Relaxed surfaces of Al3F11 (C2/m)

Miller indices refer to the conventional cell with roughly a = 12.0 Å, b = 6.9 Å, c = 7.2 Å, beta = 90.0°. A slab's termination, or an adsorbate's site, needn't be the most stable one. Unless it was free, the lattice is the bulk crystal's, which may come from another functional.

A (001) slab (24 Al and 88 F atoms), relaxed in r2SCAN with the first 36 atoms held:
112
Lattice="6.9794 0 0 0.0191 12.0997 0 0 0 26.9629" pbc="T T F"
F 3.475 0.002 10.979
F 1.719 3.043 10.979
F 5.23 3.037 10.979
F 6.974 6.052 10.979
F 1.75 9.087 10.979
F 5.218 9.093 10.979
F 3.969 5.778 11.392
F 0.488 11.828 11.392
Al 3.49 0 12.781
F 2.225 1.284 12.786
F 4.769 1.279 12.77
F 0.003 2.568 12.776
Al 1.75 3.025 12.781
Al 5.239 3.025 12.781
F 3.496 3.481 12.786
F 1.275 4.766 12.776
F 5.71 4.771 12.792
Al 0.01 6.05 12.781
F 1.289 7.328 12.77
F 5.724 7.334 12.786
F 3.503 8.618 12.776
Al 1.759 9.075 12.781
Al 5.249 9.075 12.781
F 0.016 9.531 12.786
F 2.23 10.821 12.792
F 4.774 10.816 12.776
F 6.51 0.271 14.171
F 3.03 6.321 14.171
F 1.781 3.007 14.584
F 5.249 3.013 14.584
F 0.024 6.048 14.584
F 1.769 9.063 14.584
F 5.28 9.057 14.584
F 3.524 12.097 14.584
F 4.006 5.757 15.001
F 0.526 11.807 15.001
F 1.053 0.535 6.446
F 6.832 1.223 6.431
F 4.552 6.585 6.446
F 3.352 7.273 6.431
F 3.38 0.042 7.418
F 1.72 3.011 7.421
F 5.224 3.027 7.417
F 6.879 6.092 7.418
F 1.744 9.077 7.417
F 5.22 9.061 7.421
Al 3.435 0.017 9.157
F 2.161 1.295 9.241
F 4.724 1.296 9.206
F 6.946 2.58 9.197
Al 1.716 3.047 9.158
Al 5.197 3.049 9.157
F 3.458 3.523 9.216
F 1.237 4.791 9.168
F 5.651 4.797 9.223
Al 6.934 6.067 9.157
F 1.244 7.345 9.206
F 5.66 7.345 9.241
F 3.466 8.63 9.197
Al 1.717 9.099 9.157
Al 5.215 9.097 9.158
F 6.957 9.573 9.216
F 2.171 10.846 9.223
F 4.736 10.841 9.168
F 6.502 0.263 10.515
F 3.022 6.313 10.515
F 3.533 3.497 16.239
F 0.053 9.547 16.239
F 2.247 1.267 16.382
F 4.811 1.25 16.387
F 0.038 2.592 16.416
Al 1.813 3.02 16.389
Al 5.247 3.006 16.377
F 1.309 4.761 16.441
F 5.746 4.752 16.436
Al 0.038 6.043 16.403
F 1.331 7.3 16.387
F 5.746 7.317 16.382
F 3.537 8.642 16.416
Al 1.766 9.056 16.377
Al 5.313 9.07 16.389
F 2.265 10.801 16.436
F 4.808 10.811 16.441
Al 3.537 12.092 16.403
F 3.468 0.032 18.228
F 2.154 3.015 18.171
F 4.962 2.994 18.174
F 6.967 6.082 18.228
F 1.482 9.044 18.174
F 5.653 9.065 18.171
F 0.103 2.163 18.884
F 3.602 8.212 18.884
Al 5.69 2.736 19.791
F 1.152 4.6 19.804
Al 2.21 8.785 19.791
F 4.652 10.65 19.804
Al 1.555 2.801 19.871
Al 5.054 8.85 19.871
F 2.065 1.061 20.027
F 5.652 4.496 19.98
Al 6.921 5.919 20.033
F 5.565 7.111 20.027
F 2.172 10.545 19.98
Al 3.441 11.969 20.033
F 4.766 1.294 20.114
F 1.286 7.344 20.114
F 3.018 3.218 20.677
F 6.517 9.268 20.677
F 0.061 2.69 21.051
F 3.56 8.739 21.051
F 0.017 5.848 21.741
F 3.516 11.898 21.741

A (001) slab (24 Al and 88 F atoms), relaxed in r2SCAN with the first 36 atoms held:
112
Lattice="6.9794 0 0 0.0191 12.0997 0 0 0 26.9629" pbc="T T F"
F 3.475 0.002 10.979
F 1.719 3.043 10.979
F 5.23 3.037 10.979
F 6.974 6.052 10.979
F 1.75 9.087 10.979
F 5.218 9.093 10.979
F 3.969 5.778 11.392
F 0.488 11.828 11.392
Al 3.49 0 12.781
F 2.225 1.284 12.786
F 4.769 1.279 12.77
F 0.003 2.568 12.776
Al 1.75 3.025 12.781
Al 5.239 3.025 12.781
F 3.496 3.481 12.786
F 1.275 4.766 12.776
F 5.71 4.771 12.792
Al 0.01 6.05 12.781
F 1.289 7.328 12.77
F 5.724 7.334 12.786
F 3.503 8.618 12.776
Al 1.759 9.075 12.781
Al 5.249 9.075 12.781
F 0.016 9.531 12.786
F 2.23 10.821 12.792
F 4.774 10.816 12.776
F 6.51 0.271 14.171
F 3.03 6.321 14.171
F 1.781 3.007 14.584
F 5.249 3.013 14.584
F 0.024 6.048 14.584
F 1.769 9.063 14.584
F 5.28 9.057 14.584
F 3.524 12.097 14.584
F 4.006 5.757 15.001
F 0.526 11.807 15.001
F 6.35 0.901 6.642
F 2.87 6.95 6.642
F 0.745 0.793 6.674
F 4.244 6.843 6.674
F 3.406 0.067 7.414
F 1.742 3.017 7.412
F 5.181 3.049 7.41
F 6.906 6.117 7.414
F 1.701 9.099 7.41
F 5.241 9.067 7.412
Al 3.437 0.019 9.156
F 2.159 1.292 9.248
F 4.727 1.297 9.207
F 6.943 2.578 9.185
Al 1.711 3.039 9.16
Al 5.199 3.049 9.158
F 3.455 3.524 9.222
F 1.236 4.786 9.164
F 5.653 4.798 9.207
Al 6.936 6.069 9.156
F 1.247 7.347 9.207
F 5.659 7.342 9.248
F 3.463 8.628 9.185
Al 1.718 9.099 9.158
Al 5.21 9.089 9.16
F 6.954 9.574 9.222
F 2.172 10.848 9.207
F 4.735 10.836 9.164
F 6.5 0.256 10.513
F 3.02 6.305 10.513
F 3.533 3.498 16.239
F 0.053 9.548 16.239
F 2.247 1.267 16.382
F 4.811 1.251 16.387
F 0.037 2.592 16.415
Al 1.813 3.021 16.389
Al 5.246 3.006 16.377
F 1.309 4.761 16.439
F 5.745 4.752 16.436
Al 0.038 6.043 16.403
F 1.331 7.301 16.387
F 5.746 7.317 16.382
F 3.537 8.642 16.415
Al 1.766 9.056 16.377
Al 5.312 9.071 16.389
F 2.265 10.802 16.436
F 4.809 10.811 16.439
Al 3.537 12.093 16.403
F 3.47 0.031 18.227
F 2.153 3.018 18.169
F 4.961 2.994 18.175
F 6.97 6.081 18.227
F 1.48 9.044 18.175
F 5.652 9.068 18.169
F 0.102 2.165 18.883
F 3.601 8.215 18.883
Al 5.69 2.735 19.791
F 1.152 4.599 19.809
Al 2.21 8.785 19.791
F 4.651 10.649 19.809
Al 1.555 2.801 19.87
Al 5.054 8.851 19.87
F 2.065 1.061 20.023
F 5.652 4.495 19.982
Al 6.92 5.92 20.032
F 5.564 7.111 20.023
F 2.172 10.545 19.982
Al 3.44 11.97 20.032
F 4.767 1.291 20.115
F 1.287 7.341 20.115
F 3.022 3.218 20.674
F 6.521 9.267 20.674
F 0.06 2.687 21.051
F 3.56 8.737 21.051
F 0.012 5.85 21.743
F 3.511 11.9 21.743
